Relaxed point defects in In12Ga4Ir2O15 (Pnn2)

Each is one defect in a periodic cell, named by the atoms that it adds and removes. Nearby atoms may have rearranged, and its site needn't be the most stable one. Unless it was free, the lattice is the bulk crystal's, which may come from another functional.

O in place of one Ga atom (Ga15In48Ir8O61, charge -1, atomic moments summing to 1.6 μB), loosely relaxed in r2SCAN:
132
Lattice="-6.834 0 7.4884 6.834 0 7.4884 0 19.6225 0" pbc="T T T"
In 0.09 7.446 1.61
In -0.148 12.356 1.68
In 0.1 2.634 1.785
In -0.123 17.186 1.885
O -1.662 5.837 2.048
O 1.602 13.794 2.051
O 1.682 1.283 2.238
Ga -1.67 4.896 3.635
In 1.757 5.044 3.649
Ir 1.739 7.673 3.644
In 0.18 9.958 3.624
Ga 1.592 0.094 3.666
O -2.34 1.359 3.671
O -3.237 3.844 3.665
O -0.13 3.758 3.656
Ir -1.786 11.92 3.67
In -1.783 14.553 3.701
Ga 1.57 14.661 3.69
O 3.145 15.719 3.675
O 0.075 15.847 3.687
O 2.947 18.468 3.672
O 0.031 18.714 3.678
Ga -1.944 19.201 3.676
In 3.291 9.884 3.761
O 1.646 11.1 4.914
O 1.685 1.305 5.073
O -1.655 5.82 5.248
O 1.6 13.818 5.35
In -3.288 2.388 5.379
In 3.542 2.389 5.379
In -3.598 17.052 5.424
In 3.245 17.059 5.426
O -1.916 18.4 5.416
O 4.928 18.408 5.417
In 0.093 2.636 5.534
In -3.336 7.281 5.547
In -0.128 17.198 5.474
In 0.032 7.339 5.576
In 3.472 7.291 5.568
In -3.505 12.242 5.637
In -0.067 12.253 5.662
In 3.307 12.284 5.674
O -5.036 3.992 5.83
O 1.763 4.007 5.819
O -1.822 15.649 5.793
O 5.035 15.667 5.774
O -1.686 8.518 6.025
O 5.096 8.569 6.029
In -6.693 0.076 7.425
In 0.16 0.105 7.425
Ir -1.637 2.124 7.416
Ir 5.195 2.11 7.415
In -1.691 4.789 7.414
In 5.135 4.782 7.412
Ga 1.752 4.945 7.417
Ga -5.063 4.957 7.415
O -6.662 5.954 7.413
O 0.18 6.023 7.414
O 3.301 6.025 7.415
O -3.521 6.08 7.413
O -5.683 8.431 7.411
O 1.064 8.541 7.415
O 2.387 8.497 7.412
Ga -1.722 9.769 7.405
Ga 4.973 9.813 7.417
Ga -5.321 10.225 7.406
O -3.324 10.725 7.407
O -0.38 11.02 7.408
O 3.58 11.028 7.416
O 6.44 10.957 7.411
O -3.356 13.604 7.411
O -0.253 13.701 7.412
O 3.468 13.726 7.413
O 6.568 13.72 7.414
Ga -1.82 14.731 7.411
Ga 5.012 14.796 7.413
In -5.213 14.872 7.417
In 1.587 14.91 7.415
Ir -5.208 17.526 7.415
Ir 1.63 17.554 7.416
In -3.153 19.447 7.414
In 3.681 19.454 7.413
O -1.683 8.518 8.788
O 5.1 8.571 8.804
O -5.037 3.992 9
O 1.762 4.004 9.013
O -1.824 15.648 9.032
O -5.274 11.03 9.143
O 5.034 15.667 9.052
In 0.033 7.342 9.25
In -3.502 12.239 9.179
In -0.068 12.253 9.151
In 3.307 12.286 9.161
In 0.087 2.64 9.301
In -3.332 7.284 9.279
In 3.475 7.29 9.262
In -3.295 2.386 9.447
In 3.536 2.385 9.446
In -3.597 17.054 9.407
In 3.246 17.061 9.404
In -0.13 17.195 9.36
O -1.913 18.399 9.422
O 4.931 18.408 9.421
O 1.599 13.82 9.479
O -1.653 5.82 9.578
O 1.676 1.295 9.743
O 1.627 11.1 9.909
In 3.292 9.88 11.058
In -1.785 14.558 11.126
Ga 1.573 14.662 11.14
O 0.076 15.846 11.142
Ga 1.592 0.093 11.16
O -2.34 1.359 11.156
O -3.236 3.846 11.162
O -0.13 3.757 11.177
Ga -1.667 4.896 11.191
In 1.756 5.043 11.185
Ir 1.739 7.673 11.182
In 0.189 9.957 11.206
Ir -1.789 11.926 11.154
O 3.146 15.72 11.154
O 2.947 18.468 11.16
O 0.031 18.714 11.163
Ga -1.944 19.201 11.164
O 1.693 1.29 12.578
O -1.663 5.837 12.778
O 1.598 13.793 12.778
In -0.124 17.188 12.948
In 0.107 2.626 13.047
In -0.152 12.358 13.149
In 0.087 7.447 13.212
O 1.555 11.028 13.158

O in place of one Ga atom (Ga15In48Ir8O61, charge -3), loosely relaxed in r2SCAN:
132
Lattice="-6.834 0 7.4884 6.834 0 7.4884 0 19.6225 0" pbc="T T T"
In 0.084 7.468 1.62
In -0.151 12.314 1.685
In 0.105 2.652 1.775
In -0.129 17.177 1.887
O -1.662 5.837 2.031
O 1.592 13.816 2.037
O 1.684 1.296 2.241
O -0.132 3.757 3.65
Ga -1.66 4.934 3.631
Ir 1.736 7.671 3.639
Ga 1.593 0.096 3.662
O -2.353 1.357 3.671
O -3.224 3.853 3.664
In 1.761 5.061 3.653
In 0.127 9.941 3.701
Ir -1.794 11.924 3.679
In -1.789 14.535 3.698
Ga 1.568 14.658 3.684
O 3.142 15.73 3.673
O 0.073 15.861 3.686
O 2.943 18.468 3.669
O 0.028 18.725 3.675
Ga -1.949 19.2 3.676
In 3.231 9.914 3.814
O 1.633 11.057 5.014
O 1.683 1.288 5.079
O -1.644 5.814 5.26
O 1.593 13.845 5.345
In -3.288 2.413 5.377
In 3.538 2.401 5.376
In -3.597 17.044 5.431
In 3.243 17.048 5.432
O -1.915 18.397 5.412
O 4.922 18.402 5.411
In 0.08 2.625 5.522
In -3.292 7.308 5.511
In -0.132 17.188 5.476
In -3.495 12.231 5.645
In 3.412 7.325 5.651
In 0.129 7.385 5.681
In -0.072 12.255 5.651
In 3.313 12.296 5.654
O -5.028 3.995 5.837
O 1.775 3.952 5.803
O -1.827 15.659 5.803
O 5.033 15.673 5.789
O -1.648 8.533 6.021
O 5.092 8.577 6.015
In -6.712 0.066 7.428
In 0.139 0.097 7.428
Ir -1.644 2.112 7.417
Ir 5.194 2.098 7.413
In -1.7 4.787 7.411
In 5.162 4.777 7.414
Ga 1.768 4.87 7.414
Ga -5.041 4.997 7.407
O 0.19 5.899 7.41
O 3.325 5.89 7.413
O -6.652 5.96 7.41
O -3.502 6.101 7.409
O -5.677 8.422 7.41
O 2.51 8.405 7.405
O 1.027 8.486 7.409
Ga -1.697 9.78 7.406
Ga 4.934 9.818 7.406
Ga -5.311 10.216 7.41
O -3.321 10.706 7.415
O 6.446 10.931 7.411
O -0.434 11.09 7.414
O 3.636 11.112 7.415
O -3.354 13.607 7.418
O -0.238 13.735 7.417
O 6.556 13.704 7.416
O 3.439 13.76 7.419
Ga -1.815 14.718 7.415
Ga 5.004 14.773 7.419
In -5.226 14.854 7.421
In 1.581 14.909 7.42
Ir -5.213 17.525 7.418
Ir 1.626 17.561 7.419
In -3.175 19.459 7.415
In 3.658 19.459 7.415
O -1.643 8.528 8.787
O 5.097 8.575 8.795
O 1.773 3.949 9.024
O -5.028 3.995 8.981
O -1.828 15.658 9.029
O 5.032 15.675 9.047
In 0.133 7.384 9.136
O -5.262 11.039 9.134
In 3.412 7.334 9.168
In -3.493 12.222 9.185
In -0.073 12.256 9.179
In 3.316 12.295 9.179
In 0.071 2.631 9.309
In -3.288 7.312 9.308
In -3.295 2.408 9.443
In 3.532 2.396 9.445
In -3.597 17.045 9.402
In 3.242 17.052 9.404
In -0.133 17.183 9.361
O -1.914 18.397 9.426
O 4.925 18.403 9.427
O 1.595 13.847 9.493
O -1.645 5.812 9.558
O 1.669 1.278 9.733
O 1.635 11.056 9.809
In 3.227 9.92 11.021
In 0.128 9.939 11.116
In -1.791 14.533 11.138
Ga 1.59 0.096 11.162
O -2.352 1.357 11.152
O -0.134 3.758 11.177
O -3.225 3.853 11.156
Ga -1.661 4.935 11.188
In 1.762 5.062 11.173
Ir 1.737 7.674 11.183
Ir -1.79 11.925 11.155
Ga 1.567 14.66 11.155
O 3.141 15.731 11.16
O 0.071 15.86 11.152
O 2.941 18.469 11.164
O 0.027 18.723 11.168
Ga -1.949 19.2 11.164
O 1.694 1.305 12.57
O -1.663 5.837 12.789
O 1.592 13.815 12.799
In -0.129 17.179 12.952
In 0.109 2.644 13.052
In -0.149 12.314 13.143
In 0.081 7.468 13.198
O 1.575 11.038 13.177

O in place of one Ga atom (Ga15In48Ir8O61, charge -2, atomic moments summing to 0.7 μB), loosely relaxed in r2SCAN:
132
Lattice="-6.834 0 7.4884 6.834 0 7.4884 0 19.6225 0" pbc="T T T"
In 0.079 7.442 1.617
In -0.162 12.325 1.68
In 0.105 2.649 1.782
In -0.127 17.189 1.889
O -1.656 5.845 2.033
O 1.593 13.792 2.045
O 1.683 1.289 2.238
Ga -1.658 4.932 3.63
Ir 1.74 7.689 3.642
In 0.14 9.93 3.646
Ga 1.594 0.097 3.663
O -2.35 1.359 3.672
O -0.128 3.763 3.651
O -3.223 3.857 3.664
In 1.762 5.063 3.656
Ir -1.789 11.928 3.677
In -1.785 14.548 3.701
Ga 1.568 14.661 3.68
O 3.143 15.722 3.675
O 0.074 15.853 3.687
O 2.943 18.466 3.67
O 0.03 18.721 3.677
Ga -1.947 19.204 3.676
In 3.277 9.893 3.783
O 1.641 11.127 4.907
O 1.683 1.291 5.078
O -1.64 5.817 5.258
O 1.594 13.841 5.346
In -3.289 2.41 5.375
In 3.538 2.4 5.378
In -3.598 17.052 5.429
In 3.239 17.057 5.429
O -1.915 18.397 5.41
O 4.921 18.403 5.41
In 0.081 2.629 5.518
In -3.296 7.282 5.518
In -0.128 17.2 5.475
In 3.416 7.313 5.647
In -3.5 12.226 5.64
In 0.119 7.383 5.673
In -0.065 12.267 5.666
In 3.301 12.309 5.67
O -5.027 3.993 5.834
O 1.773 3.96 5.803
O -1.826 15.654 5.798
O 5.033 15.672 5.778
O -1.66 8.531 6.015
O 5.09 8.578 6.009
In -6.694 0.07 7.425
In 0.157 0.109 7.424
Ir -1.647 2.115 7.415
Ir 5.199 2.101 7.416
In -1.692 4.788 7.413
In 5.162 4.77 7.414
Ga 1.764 4.873 7.417
Ga -5.042 4.981 7.41
O -6.652 5.949 7.41
O 0.189 5.91 7.411
O 3.325 5.894 7.414
O -3.504 6.094 7.411
O -5.694 8.418 7.409
O 2.5 8.4 7.406
O 1.027 8.486 7.411
Ga -1.708 9.768 7.403
Ga 4.931 9.801 7.409
Ga -5.328 10.205 7.408
O -3.325 10.713 7.41
O 6.426 10.938 7.411
O -0.424 11.073 7.411
O 3.609 11.087 7.414
O -3.358 13.601 7.414
O -0.25 13.729 7.415
O 6.558 13.709 7.416
O 3.455 13.76 7.416
Ga -1.827 14.731 7.416
Ga 5.013 14.797 7.417
In -5.223 14.859 7.42
In 1.582 14.915 7.419
Ir -5.214 17.51 7.418
Ir 1.628 17.552 7.417
In -3.166 19.455 7.415
In 3.668 19.465 7.415
O -1.659 8.527 8.79
O 5.097 8.575 8.805
O -5.028 3.993 8.989
O 1.771 3.957 9.028
O -1.825 15.653 9.035
In 0.119 7.382 9.145
O -5.276 11.031 9.132
O 5.034 15.673 9.055
In 3.418 7.319 9.174
In -3.498 12.22 9.181
In -0.069 12.27 9.154
In 3.301 12.307 9.162
In 0.072 2.632 9.316
In -3.296 7.285 9.305
In -3.296 2.407 9.448
In 3.531 2.396 9.447
In -3.595 17.053 9.408
In 3.242 17.06 9.408
In -0.128 17.196 9.361
O -1.911 18.397 9.427
O 4.924 18.405 9.427
O 1.591 13.842 9.489
O -1.642 5.817 9.564
O 1.669 1.28 9.735
O 1.625 11.127 9.914
In 3.274 9.893 11.044
In -1.786 14.549 11.132
O 0.073 15.854 11.149
Ga 1.592 0.097 11.162
O -2.349 1.359 11.154
O -0.132 3.763 11.18
O -3.226 3.856 11.16
Ga -1.662 4.932 11.191
In 1.761 5.059 11.174
Ir 1.732 7.678 11.178
In 0.143 9.928 11.177
Ir -1.789 11.919 11.155
Ga 1.568 14.662 11.156
O 3.143 15.722 11.161
O 2.942 18.466 11.165
O 0.029 18.719 11.165
Ga -1.947 19.203 11.164
O 1.694 1.298 12.576
O -1.659 5.844 12.789
O 1.591 13.792 12.79
In -0.128 17.192 12.948
In 0.109 2.642 13.049
In -0.162 12.327 13.149
In 0.075 7.443 13.202
O 1.558 11.03 13.173

O in place of one Ir atom (Ga16In48Ir7O61, charge +1), loosely relaxed in r2SCAN:
132
Lattice="-6.834 0 7.4884 6.834 0 7.4884 0 19.6225 0" pbc="T T T"
In 0.169 7.44 1.627
In -0.24 12.417 1.65
O 1.46 11.055 1.671
In 0.165 2.707 1.796
In -0.219 17.191 1.776
O 1.544 13.795 2.027
O -1.596 5.835 2.066
O 1.711 1.272 2.156
O -0.068 18.762 3.477
Ga 1.534 0.106 3.589
O -2.389 1.34 3.633
In 0.285 10.009 3.618
In -1.844 14.574 3.636
O 0.002 15.853 3.595
Ga -2.024 19.186 3.572
O -0.055 3.792 3.669
O -3.177 3.857 3.673
Ga -1.609 4.905 3.662
In 1.818 5.068 3.681
Ir 1.809 7.713 3.66
In -3.228 9.717 3.748
Ir -1.811 11.92 3.671
Ga 1.488 14.685 3.651
O 3.067 15.718 3.687
O 2.867 18.452 3.721
O 1.684 1.289 5.03
O -1.593 5.809 5.278
O 1.541 13.844 5.321
O -1.92 18.369 5.309
In -3.225 2.358 5.385
In 3.579 2.424 5.384
In -3.622 17.043 5.409
In 3.065 17.029 5.432
In -0.092 17.23 5.361
In 0.131 2.649 5.522
In -3.299 7.17 5.543
In 3.55 7.216 5.534
In 3.284 12.175 5.616
In -3.588 12.266 5.608
O 4.714 18.402 5.592
In 0.134 7.447 5.688
O 1.47 11.069 5.685
In -0.241 12.359 5.655
O 4.951 15.665 5.725
O -4.946 4.006 5.812
O 1.845 3.998 5.808
O -1.839 15.659 5.779
O -1.743 8.548 5.967
O 5.147 8.534 5.977
In -6.423 0.212 7.423
In 0.844 0.176 7.412
Ir -1.537 2.07 7.41
Ir 5.3 2.21 7.41
In -1.608 4.75 7.413
In 5.202 4.832 7.413
Ga -5.011 4.94 7.41
Ga 1.812 4.943 7.408
O 0.224 5.949 7.408
O -6.588 5.968 7.409
O -3.465 6.047 7.412
O 3.337 6.081 7.412
O -5.728 8.467 7.408
O 1.036 8.464 7.405
Ga -1.858 9.724 7.408
Ga 5.02 9.712 7.404
Ga 1.443 10.237 7.405
Ga -5.378 10.256 7.412
O -3.416 10.74 7.415
O 3.425 10.652 7.41
O -0.513 10.986 7.408
O 6.339 10.998 7.411
O 3.447 13.463 7.415
O -3.406 13.602 7.413
O -0.342 13.736 7.411
O 6.428 13.79 7.412
In 1.579 14.589 7.418
Ga -1.931 14.792 7.414
In -5.3 14.878 7.416
Ga 4.773 14.864 7.411
O 2.925 16.169 7.41
Ir -5.201 17.525 7.413
In -2.945 19.38 7.409
In 3.948 19.604 7.415
O -1.725 8.532 8.827
O 5.155 8.526 8.822
O -4.946 4.005 9.009
O 1.843 3.996 9.008
O -1.836 15.659 9.048
In 0.145 7.444 9.124
O 1.47 11.066 9.127
O 4.95 15.664 9.099
In 3.289 12.159 9.208
In -3.585 12.258 9.215
In -0.237 12.355 9.167
O 4.709 18.401 9.237
In 0.128 2.649 9.299
In -3.29 7.179 9.281
In 3.554 7.227 9.289
In -3.227 2.354 9.435
In 3.576 2.423 9.436
In -3.621 17.046 9.417
In 3.057 17.03 9.394
O -1.592 5.806 9.542
O 1.538 13.842 9.508
In -0.09 17.223 9.466
O -1.914 18.365 9.52
O 1.676 1.28 9.783
O -3.177 3.856 11.146
In 1.817 5.067 11.138
In -3.235 9.719 11.106
O 3.064 15.717 11.139
O 2.863 18.453 11.107
Ga 1.528 0.106 11.234
O -2.387 1.339 11.189
O -0.054 3.789 11.153
Ga -1.608 4.901 11.155
Ir 1.81 7.714 11.153
In 0.286 10.008 11.205
Ir -1.815 11.918 11.153
In -1.841 14.572 11.187
Ga 1.484 14.684 11.177
O 0 15.853 11.234
Ga -2.016 19.186 11.257
O -0.068 18.758 11.354
O 1.718 1.277 12.658
O -1.595 5.833 12.753
O 1.541 13.795 12.801
In 0.168 2.702 13.028
In -0.215 17.192 13.054
In 0.164 7.44 13.187
O 1.461 11.054 13.153
In -0.241 12.414 13.175

O in place of one Ir atom (Ga16In48Ir7O61, charge +3), loosely relaxed in r2SCAN:
132
Lattice="-6.834 0 7.4884 6.834 0 7.4884 0 19.6225 0" pbc="T T T"
In 0.195 7.442 1.634
O 1.518 11.033 1.676
In -0.172 12.373 1.659
In -0.151 17.156 1.754
In 0.102 2.775 1.86
O 1.592 13.795 2.003
O 1.642 1.247 2.086
O -1.582 5.821 2.08
O -0.077 18.771 3.43
O 0.019 15.832 3.535
Ga -2.023 19.197 3.536
Ga 1.521 0.125 3.581
O -2.552 1.302 3.567
O -3.202 3.857 3.647
In 0.319 10 3.633
Ga 1.524 14.672 3.629
O -0.077 3.773 3.746
Ga -1.624 4.899 3.684
In 1.784 5.081 3.74
Ir 1.822 7.72 3.683
In -3.196 9.708 3.748
Ir -1.77 11.907 3.668
In -1.787 14.526 3.662
O 3.089 15.74 3.65
O 2.856 18.467 3.699
O 1.708 1.29 5.002
In -3.268 2.409 5.329
O -1.621 5.81 5.295
O 1.587 13.854 5.307
In -0.071 17.245 5.284
O -1.931 18.373 5.251
In 3.552 2.44 5.411
In -3.595 17.007 5.378
In 2.952 17.014 5.436
In 0.158 2.56 5.613
In -3.313 7.195 5.569
In 3.556 7.245 5.555
In 3.331 12.144 5.613
In -3.537 12.248 5.612
O 4.63 18.364 5.619
In 0.14 7.46 5.702
O 1.511 11.071 5.708
In -0.202 12.338 5.665
O -4.979 3.997 5.807
O -1.778 15.682 5.759
O 4.875 15.676 5.771
O 1.837 3.965 5.852
O -1.734 8.548 5.982
O 5.165 8.551 5.977
In -3.146 19.445 7.258
Ir -1.656 2.096 7.419
Ir 5.312 2.261 7.424
In -1.636 4.787 7.373
Ga -5.029 4.928 7.416
In 5.204 4.87 7.416
Ga 1.815 4.962 7.414
O 0.219 5.945 7.414
O -6.589 5.975 7.413
O -3.488 6.039 7.418
O 3.34 6.088 7.427
O -5.672 8.452 7.41
O 1.058 8.459 7.419
Ga -1.828 9.724 7.42
Ga 5.056 9.713 7.415
Ga -5.326 10.241 7.41
Ga 1.478 10.228 7.425
O 3.467 10.673 7.423
O -3.371 10.764 7.414
O -0.478 10.982 7.418
O 6.393 10.983 7.41
O 3.513 13.494 7.406
O -3.349 13.631 7.4
O -0.297 13.746 7.403
O 6.539 13.749 7.392
In 1.649 14.568 7.393
Ga 4.941 14.747 7.382
Ga -1.871 14.802 7.391
In -5.22 14.863 7.395
Ir -5.187 17.536 7.369
In 4.472 19.524 7.385
In -6.227 0.337 7.525
O 2.532 16.435 7.53
In -0.112 0.03 8.097
O -1.728 8.535 8.846
O 5.181 8.519 8.825
O -4.987 4.015 9.036
O 1.83 3.974 9.004
O 4.988 15.64 9.016
O -1.8 15.719 9.013
In 0.142 7.441 9.13
O 1.506 11.07 9.141
In 3.335 12.147 9.208
In -3.542 12.254 9.202
In -0.207 12.356 9.157
O 4.766 18.382 9.192
In 0.06 2.78 9.274
In -3.297 7.17 9.286
In 3.574 7.228 9.305
In 3.49 2.414 9.372
In 3.243 16.924 9.411
In -3.621 17.083 9.396
In -3.295 2.411 9.467
O -1.598 5.802 9.54
O 1.573 13.853 9.484
In -0.202 17.201 9.503
O -1.967 18.469 9.505
O 1.47 1.148 9.622
O 2.817 18.387 10.993
In -3.192 9.712 11.084
Ir -1.777 11.926 11.149
O 3.111 15.672 11.134
Ga 1.488 0.068 11.174
O -2.404 1.372 11.204
O -0.08 3.813 11.151
O -3.206 3.88 11.172
Ga -1.642 4.934 11.172
In 1.808 5.094 11.173
Ir 1.819 7.726 11.154
In 0.318 10.006 11.169
In -1.862 14.556 11.212
Ga 1.509 14.647 11.162
O 0.027 15.855 11.201
Ga -2.094 19.213 11.271
O -0.14 18.737 11.383
O 1.684 1.275 12.568
O -1.596 5.845 12.775
O 1.586 13.794 12.79
In 0.131 2.695 12.991
In -0.236 17.189 13.05
O 1.523 11.036 13.146
In 0.176 7.456 13.193
In -0.173 12.362 13.153

O in place of one Ir atom (Ga16In48Ir7O61, charge -1), loosely relaxed in r2SCAN:
132
Lattice="-6.834 0 7.4884 6.834 0 7.4884 0 19.6225 0" pbc="T T T"
In 0.149 7.433 1.633
O 1.447 11.066 1.662
In -0.247 12.429 1.651
In 0.109 2.707 1.843
In -0.149 17.193 1.826
O 1.546 13.802 2.041
O -1.609 5.824 2.087
O 1.667 1.299 2.208
Ga 1.581 0.113 3.63
O -2.367 1.353 3.636
O -3.226 3.87 3.643
In 0.257 10.011 3.628
In -1.808 14.586 3.648
O 0.004 18.752 3.583
Ga -1.963 19.202 3.618
O -0.093 3.766 3.729
Ga -1.636 4.878 3.688
In 1.752 5.053 3.727
Ir 1.781 7.723 3.679
In -3.255 9.726 3.722
Ir -1.822 11.922 3.669
Ga 1.531 14.696 3.669
O 3.11 15.721 3.683
O 0.047 15.86 3.651
O 2.911 18.461 3.712
O 1.735 1.267 5.077
O -1.632 5.857 5.26
O 1.557 13.805 5.312
O -1.904 18.366 5.331
In -3.286 2.405 5.364
In 3.573 2.404 5.408
In -3.603 17.066 5.413
In -0.068 17.24 5.427
In -3.34 7.186 5.533
In 3.53 7.191 5.529
In 3.163 17.058 5.451
O 4.85 18.387 5.487
In 0.125 2.523 5.643
In 3.276 12.197 5.619
In -3.597 12.281 5.602
In 0.098 7.452 5.69
O 1.469 11.057 5.68
In -0.233 12.363 5.652
O 5.038 15.639 5.706
O 1.813 3.987 5.829
O -5.045 4.078 5.78
O -1.817 15.657 5.784
O 5.117 8.531 5.971
O -1.774 8.562 5.964
In -6.396 0.222 7.423
Ir -1.717 2.214 7.414
Ir 5.299 2.195 7.412
In -1.67 4.805 7.417
In 5.189 4.813 7.417
Ga -5.056 4.947 7.414
Ga 1.771 4.941 7.414
O -6.634 5.997 7.41
O 0.2 5.982 7.409
O -3.545 6.114 7.416
O 3.317 6.072 7.414
O -5.775 8.486 7.404
O 1.012 8.473 7.402
Ga -1.877 9.738 7.402
Ga 5.008 9.705 7.405
Ga 1.44 10.238 7.404
Ga -5.401 10.268 7.406
O 3.415 10.645 7.41
O -3.433 10.754 7.41
O -0.52 10.987 7.405
O 6.319 10.999 7.407
O 3.458 13.452 7.414
O -3.408 13.606 7.411
O -0.337 13.722 7.409
O 6.444 13.778 7.41
In 1.583 14.655 7.413
Ga -1.919 14.787 7.412
In -5.303 14.891 7.413
Ga 4.78 14.879 7.413
O 3.05 16.129 7.415
Ir -5.187 17.524 7.414
In 0.95 19.252 7.418
In -2.871 19.44 7.412
In 4.009 19.522 7.412
O -1.756 8.547 8.821
O 5.132 8.519 8.825
O 1.811 3.984 8.996
O -5.049 4.076 9.047
O -1.817 15.657 9.04
In 0.111 7.452 9.12
O 1.466 11.054 9.13
O 5.04 15.636 9.12
In 0.122 2.523 9.187
In 3.277 12.182 9.203
In -3.595 12.268 9.215
In -0.231 12.362 9.165
In -3.325 7.197 9.298
In 3.541 7.201 9.298
O 4.853 18.386 9.34
In 3.568 2.398 9.414
In -3.605 17.067 9.416
In 3.165 17.06 9.378
In -0.074 17.238 9.395
In -3.292 2.404 9.457
O 1.555 13.804 9.509
O -1.907 18.367 9.494
O -1.626 5.856 9.567
O 1.727 1.255 9.737
O -0.09 3.762 11.101
Ga -1.628 4.878 11.138
In 1.751 5.054 11.097
Ir 1.781 7.725 11.142
In -3.259 9.731 11.14
Ga 1.529 14.699 11.148
O 3.11 15.721 11.141
O 2.911 18.462 11.116
Ga 1.575 0.109 11.193
O -2.375 1.352 11.185
O -3.221 3.872 11.179
In 0.256 10.009 11.188
Ir -1.823 11.924 11.152
In -1.807 14.587 11.176
O 0.045 15.863 11.175
O -0.001 18.75 11.25
Ga -1.964 19.203 11.209
O 1.678 1.305 12.604
O -1.61 5.825 12.74
O 1.544 13.804 12.778
In 0.119 2.704 12.99
In -0.148 17.196 13.002
In 0.138 7.433 13.18
O 1.45 11.069 13.152
In -0.247 12.429 13.167

O in place of one Ir atom (Ga16In48Ir7O61, charge -3), loosely relaxed in r2SCAN:
132
Lattice="-6.834 0 7.4884 6.834 0 7.4884 0 19.6225 0" pbc="T T T"
In 0.157 7.415 1.633
O 1.492 11.009 1.668
In -0.214 12.353 1.677
In 0.123 2.704 1.808
In -0.257 17.119 1.792
O 1.572 13.727 1.983
O 1.681 1.267 2.066
O -1.604 5.813 2.084
Ga 1.564 0.091 3.51
O -0.017 18.766 3.53
Ga 1.537 14.682 3.584
O 3.096 15.73 3.589
O -0.02 15.759 3.554
O 2.93 18.505 3.596
Ga -1.985 19.185 3.628
O -2.339 1.354 3.66
O -0.075 3.773 3.697
O -3.21 3.855 3.653
Ga -1.629 4.866 3.685
In 1.781 5.04 3.701
Ir 1.785 7.705 3.678
In -3.313 9.755 3.666
In 0.232 9.983 3.686
Ir -1.814 11.891 3.674
In -1.884 14.571 3.66
O 1.727 1.33 4.894
O -1.616 5.87 5.242
O 1.577 13.706 5.153
O -1.849 18.36 5.333
In -3.262 2.364 5.4
In 3.592 2.355 5.387
In -0.017 17.19 5.38
O 4.774 18.31 5.419
In -3.314 7.217 5.52
In 3.545 7.179 5.521
In -3.604 17.123 5.498
In 2.962 17.058 5.467
In 0.153 2.551 5.602
In -3.556 12.24 5.626
In 3.254 12.235 5.589
In -0.181 12.394 5.644
In 0.132 7.439 5.695
O 1.487 11.006 5.661
O 1.839 4 5.81
O -5.038 4.085 5.777
O -1.758 15.644 5.783
O 4.82 15.584 5.791
O -1.725 8.541 5.983
O 5.132 8.503 5.984
In 1.416 0.028 7.413
In -6.131 0.203 7.411
Ir 5.311 2.168 7.409
Ir -1.65 2.33 7.404
In 5.19 4.786 7.41
In -1.659 4.871 7.409
Ga 1.794 4.925 7.404
Ga -5.037 4.956 7.406
O -6.634 5.981 7.405
O 0.233 5.986 7.404
O -3.539 6.145 7.409
O 3.333 6.068 7.408
O -5.728 8.441 7.407
O 1.065 8.453 7.405
Ga -1.82 9.732 7.404
Ga 5.001 9.693 7.407
Ga -5.368 10.226 7.413
Ga 1.465 10.229 7.412
O 3.422 10.632 7.413
O -3.395 10.711 7.413
O 6.356 10.934 7.411
O -0.467 10.963 7.409
O 3.478 13.415 7.412
O -3.325 13.568 7.411
O -0.286 13.666 7.41
O 6.474 13.668 7.412
Ga 4.878 14.703 7.414
In -5.253 14.795 7.412
Ga -1.825 14.764 7.409
In 1.655 14.911 7.417
Ir -5.317 17.356 7.415
O -0.088 18.076 7.405
In -1.898 19.354 7.41
In 4.28 19.355 7.412
O -1.713 8.531 8.814
O 5.141 8.494 8.819
O 1.838 3.999 9
O -5.04 4.083 9.034
O -1.759 15.644 9.034
O 4.823 15.583 9.037
In 0.139 7.436 9.113
In 0.148 2.557 9.214
O 1.484 11.007 9.16
In -3.554 12.237 9.196
In 3.254 12.229 9.233
In -0.183 12.395 9.178
In -3.307 7.223 9.299
In 3.548 7.185 9.295
In -3.598 17.126 9.321
In -3.265 2.359 9.409
In 3.588 2.353 9.422
In 2.961 17.063 9.355
In -0.016 17.181 9.432
O 4.78 18.311 9.407
O -1.841 18.361 9.49
O -1.611 5.87 9.572
O 1.576 13.705 9.668
O 1.719 1.313 9.894
O -0.072 3.77 11.118
Ga -1.624 4.865 11.129
In 1.781 5.041 11.112
Ir 1.785 7.704 11.137
In 0.231 9.982 11.132
Ir -1.814 11.889 11.148
O -2.336 1.354 11.152
O -3.207 3.857 11.156
In -3.316 9.753 11.171
In -1.883 14.568 11.162
Ga 1.53 14.68 11.237
O 3.089 15.729 11.231
O 2.927 18.506 11.221
Ga -1.981 19.185 11.198
Ga 1.562 0.092 11.296
O -0.025 15.757 11.271
O -0.019 18.768 11.307
O 1.689 1.277 12.731
O -1.603 5.814 12.73
O 1.569 13.726 12.839
In 0.128 2.702 13.012
In -0.258 17.122 13.031
In -0.215 12.35 13.148
In 0.151 7.418 13.179
O 1.493 11.007 13.156
